Relaxed structures from a DFT study of CO adsorbed on hydroxylated wurtzite ZnO(10-10), with 3.0 terminal OH, 3.0 bridging OH and 3.0 H2O per nm²

They can include metastable forms and reference structures, such as a clean host or a free molecule. Learned potentials proposed many of the starting structures, and made any amorphous part.

A slab (CH32O81Zn64), relaxed in r2SCAN+rVV10 with the first 88 atoms held:
178
Lattice="12.9027 0 0 0 10.3924 0 0 0 31" pbc="T T F"
H 1.854 4.167 5.003
H 8.318 4.17 5.008
H 1.847 9.373 5
H 8.319 9.37 5.009
H 6.069 4.037 5.57
H 12.515 4.037 5.569
H 6.075 9.238 5.571
H 12.517 9.236 5.568
O 1.286 4.003 5.761
O 5.088 4.026 5.765
O 7.744 4.007 5.762
O 11.533 4.026 5.764
O 1.282 9.206 5.76
O 5.092 9.226 5.764
O 7.747 9.205 5.763
O 11.533 9.224 5.76
H 4.942 3.122 6.176
H 11.389 3.121 6.174
H 4.946 8.321 6.171
H 11.388 8.32 6.169
H 1.544 2.453 6.562
H 7.999 2.456 6.565
H 1.546 7.647 6.561
H 8.002 7.651 6.565
O 4.84 1.925 7.349
O 11.291 1.925 7.347
Zn 1.596 5.087 7.326
Zn 8.048 5.091 7.327
O 4.841 7.121 7.347
O 11.292 7.121 7.347
Zn 1.595 10.286 7.326
Zn 8.048 10.287 7.33
Zn 4.858 0.016 7.388
Zn 11.307 0.016 7.384
O 1.598 1.899 7.387
O 8.049 1.902 7.389
Zn 4.857 5.213 7.388
Zn 11.308 5.212 7.388
O 1.599 7.095 7.386
O 8.051 7.097 7.39
Zn 3.285 2.573 8.286
Zn 6.37 2.577 8.334
Zn 9.738 2.574 8.288
Zn 12.822 2.575 8.333
O 3.223 4.545 8.29
O 9.675 4.546 8.292
Zn 3.287 7.769 8.285
Zn 6.372 7.772 8.333
Zn 9.739 7.77 8.288
Zn 12.823 7.772 8.332
O 3.223 9.742 8.289
O 9.676 9.742 8.292
O 0.008 4.541 8.365
O 6.46 4.542 8.366
O 0.007 9.737 8.365
O 6.46 9.737 8.367
O 3.217 1.942 10.145
O 9.669 1.943 10.146
O 3.217 7.139 10.144
O 9.669 7.139 10.147
O 0 1.941 10.18
O 6.451 1.942 10.181
Zn 0.002 5.164 10.217
Zn 3.221 5.161 10.169
Zn 6.453 5.164 10.218
Zn 9.673 5.161 10.171
O 0 7.138 10.18
O 6.451 7.138 10.181
Zn 0.001 10.359 10.217
Zn 3.221 10.357 10.169
Zn 6.452 10.36 10.218
Zn 9.673 10.357 10.171
Zn 1.617 2.58 11.08
Zn 4.825 2.575 11.082
Zn 8.068 2.58 11.08
Zn 11.278 2.576 11.082
O 1.624 4.546 11.136
O 4.824 4.545 11.131
O 8.075 4.546 11.136
O 11.277 4.545 11.132
Zn 1.617 7.777 11.079
Zn 4.826 7.771 11.081
Zn 8.068 7.777 11.08
Zn 11.279 7.772 11.082
O 1.623 9.742 11.136
O 4.824 9.74 11.131
O 8.075 9.743 11.136
O 11.276 9.74 11.132
O 1.598 1.962 12.952
O 4.842 1.959 12.956
O 8.048 1.962 12.952
O 11.294 1.959 12.956
Zn 1.609 5.19 12.989
Zn 4.84 5.183 12.984
Zn 8.058 5.19 12.988
Zn 11.293 5.184 12.984
O 1.598 7.159 12.951
O 4.842 7.155 12.956
O 8.048 7.159 12.952
O 11.295 7.156 12.957
Zn 1.608 10.386 12.989
Zn 4.84 10.379 12.984
Zn 8.058 10.386 12.989
Zn 11.293 10.379 12.984
Zn 3.217 2.583 13.877
Zn 6.448 2.579 13.916
Zn 9.668 2.583 13.874
Zn 12.901 2.58 13.916
O 0.003 4.558 13.928
O 3.221 4.555 13.904
O 6.453 4.557 13.927
O 9.672 4.555 13.9
Zn -0.001 7.776 13.916
Zn 3.217 7.779 13.877
Zn 6.448 7.776 13.916
Zn 9.668 7.779 13.872
O 0.002 9.754 13.929
O 3.221 9.752 13.904
O 6.453 9.754 13.928
O 9.672 9.752 13.902
O 3.209 1.958 15.724
O 9.661 1.958 15.721
Zn 9.748 5.19 15.745
O 3.21 7.155 15.724
O 9.659 7.155 15.72
Zn 9.749 10.386 15.747
O 6.446 1.963 15.793
O 12.898 1.962 15.792
Zn 3.299 5.19 15.75
Zn 6.382 5.187 15.786
Zn 12.838 5.189 15.786
O 6.447 7.16 15.792
O 12.9 7.162 15.794
Zn 3.299 10.386 15.751
Zn 6.383 10.383 15.788
Zn 12.836 10.382 15.789
Zn 4.814 2.631 16.7
Zn 11.265 2.635 16.693
O 1.618 4.513 16.694
O 4.832 4.539 16.732
O 8.07 4.514 16.69
O 11.283 4.543 16.728
Zn 4.814 7.827 16.7
Zn 11.262 7.824 16.692
O 1.619 9.709 16.693
O 4.832 9.736 16.733
O 8.07 9.71 16.693
O 11.282 9.736 16.734
Zn 1.62 2.507 16.762
Zn 8.071 2.507 16.759
Zn 1.623 7.704 16.767
Zn 8.071 7.704 16.761
H 1.669 5.067 17.518
H 8.12 5.069 17.514
H 1.668 10.257 17.521
H 8.124 10.264 17.517
H 4.73 0.542 17.914
H 11.171 0.547 17.891
H 4.737 5.738 17.911
H 11.179 5.727 17.896
O 1.929 1.425 18.326
O 4.583 1.446 18.322
O 8.385 1.427 18.324
O 11.036 1.447 18.313
O 1.938 6.612 18.323
O 4.589 6.641 18.321
O 8.383 6.616 18.321
O 11.035 6.631 18.312
H 3.601 1.457 18.515
H 10.054 1.46 18.514
H 10.052 6.646 18.508
H 3.605 6.65 18.51
H 1.361 1.586 19.084
H 7.816 1.585 19.081
H 1.389 6.804 19.087
H 7.821 6.784 19.082
O 0.049 9.059 19.608
C 11.846 9.137 19.823

A slab (CH32O81Zn64), relaxed in r2SCAN+rVV10 with the first 88 atoms held:
178
Lattice="12.9027 0 0 0 10.3924 0 0 0 31" pbc="T T F"
H 1.854 4.167 5.003
H 8.318 4.17 5.008
H 1.847 9.373 5
H 8.319 9.37 5.009
H 6.069 4.037 5.57
H 12.515 4.037 5.569
H 6.075 9.238 5.571
H 12.517 9.236 5.568
O 1.286 4.003 5.761
O 5.088 4.026 5.765
O 7.744 4.007 5.762
O 11.533 4.026 5.764
O 1.282 9.206 5.76
O 5.092 9.226 5.764
O 7.747 9.205 5.763
O 11.533 9.224 5.76
H 4.942 3.122 6.176
H 11.389 3.121 6.174
H 4.946 8.321 6.171
H 11.388 8.32 6.169
H 1.544 2.453 6.562
H 7.999 2.456 6.565
H 1.546 7.647 6.561
H 8.002 7.651 6.565
O 4.84 1.925 7.349
O 11.291 1.925 7.347
Zn 1.596 5.087 7.326
Zn 8.048 5.091 7.327
O 4.841 7.121 7.347
O 11.292 7.121 7.347
Zn 1.595 10.286 7.326
Zn 8.048 10.287 7.33
Zn 4.858 0.016 7.388
Zn 11.307 0.016 7.384
O 1.598 1.899 7.387
O 8.049 1.902 7.389
Zn 4.857 5.213 7.388
Zn 11.308 5.212 7.388
O 1.599 7.095 7.386
O 8.051 7.097 7.39
Zn 3.285 2.573 8.286
Zn 6.37 2.577 8.334
Zn 9.738 2.574 8.288
Zn 12.822 2.575 8.333
O 3.223 4.545 8.29
O 9.675 4.546 8.292
Zn 3.287 7.769 8.285
Zn 6.372 7.772 8.333
Zn 9.739 7.77 8.288
Zn 12.823 7.772 8.332
O 3.223 9.742 8.289
O 9.676 9.742 8.292
O 0.008 4.541 8.365
O 6.46 4.542 8.366
O 0.007 9.737 8.365
O 6.46 9.737 8.367
O 3.217 1.942 10.145
O 9.669 1.943 10.146
O 3.217 7.139 10.144
O 9.669 7.139 10.147
O 0 1.941 10.18
O 6.451 1.942 10.181
Zn 0.002 5.164 10.217
Zn 3.221 5.161 10.169
Zn 6.453 5.164 10.218
Zn 9.673 5.161 10.171
O 0 7.138 10.18
O 6.451 7.138 10.181
Zn 0.001 10.359 10.217
Zn 3.221 10.357 10.169
Zn 6.452 10.36 10.218
Zn 9.673 10.357 10.171
Zn 1.617 2.58 11.08
Zn 4.825 2.575 11.082
Zn 8.068 2.58 11.08
Zn 11.278 2.576 11.082
O 1.624 4.546 11.136
O 4.824 4.545 11.131
O 8.075 4.546 11.136
O 11.277 4.545 11.132
Zn 1.617 7.777 11.079
Zn 4.826 7.771 11.081
Zn 8.068 7.777 11.08
Zn 11.279 7.772 11.082
O 1.623 9.742 11.136
O 4.824 9.74 11.131
O 8.075 9.743 11.136
O 11.276 9.74 11.132
O 1.595 1.964 12.953
O 4.841 1.96 12.956
O 8.05 1.963 12.953
O 11.293 1.96 12.958
Zn 1.609 5.191 12.988
Zn 4.839 5.184 12.982
Zn 8.059 5.19 12.989
Zn 11.293 5.183 12.985
O 1.597 7.16 12.951
O 4.841 7.156 12.955
O 8.049 7.159 12.952
O 11.294 7.156 12.957
Zn 1.606 10.388 12.989
Zn 4.839 10.38 12.983
Zn 8.059 10.387 12.989
Zn 11.292 10.38 12.984
Zn 3.215 2.584 13.875
Zn 6.448 2.58 13.914
Zn 9.669 2.582 13.881
Zn 12.898 2.58 13.921
O 0.004 4.557 13.924
O 3.221 4.557 13.903
O 6.451 4.557 13.922
O 9.672 4.555 13.901
Zn 3.216 7.78 13.875
Zn 6.448 7.777 13.913
Zn 9.668 7.779 13.876
Zn 12.9 7.779 13.915
O 0.001 9.757 13.929
O 3.22 9.753 13.903
O 6.452 9.755 13.925
O 9.673 9.752 13.903
O 3.208 1.961 15.724
O 9.661 1.961 15.732
Zn 3.299 5.192 15.749
Zn 9.752 5.187 15.748
O 3.21 7.157 15.723
O 9.661 7.153 15.724
Zn 3.298 10.388 15.748
Zn 9.75 10.388 15.748
O 6.445 1.964 15.791
O 12.89 1.966 15.8
Zn 6.376 5.189 15.779
Zn 12.841 5.191 15.78
O 6.443 7.161 15.789
O 12.9 7.164 15.792
Zn 6.382 10.384 15.784
Zn 12.832 10.386 15.788
Zn 4.813 2.634 16.697
Zn 11.26 2.64 16.719
O 1.621 4.516 16.693
O 4.831 4.542 16.733
O 8.063 4.515 16.68
O 11.292 4.546 16.722
Zn 4.814 7.83 16.698
Zn 11.266 7.824 16.698
O 1.617 9.714 16.693
O 4.831 9.739 16.732
O 8.069 9.707 16.686
O 11.281 9.733 16.734
Zn 1.618 2.509 16.76
Zn 8.069 2.508 16.763
Zn 1.622 7.707 16.76
Zn 8.07 7.702 16.755
H 1.67 5.071 17.516
H 8.111 5.07 17.502
H 1.67 10.269 17.516
H 8.116 10.265 17.509
H 4.733 0.542 17.907
H 11.175 0.522 17.899
H 4.732 5.74 17.91
H 11.173 5.728 17.906
O 1.933 1.427 18.325
O 4.59 1.446 18.32
O 8.349 1.407 18.325
O 11.031 1.424 18.321
O 1.931 6.624 18.324
O 4.587 6.644 18.321
O 8.364 6.62 18.327
O 11.031 6.633 18.319
H 10.055 1.437 18.522
H 3.608 1.459 18.516
H 10.051 6.65 18.513
H 3.605 6.656 18.515
H 7.736 1.534 19.054
H 1.362 1.587 19.081
H 1.359 6.786 19.079
H 7.781 6.79 19.072
C 9.45 3.984 19.624
O 8.874 4.01 20.593
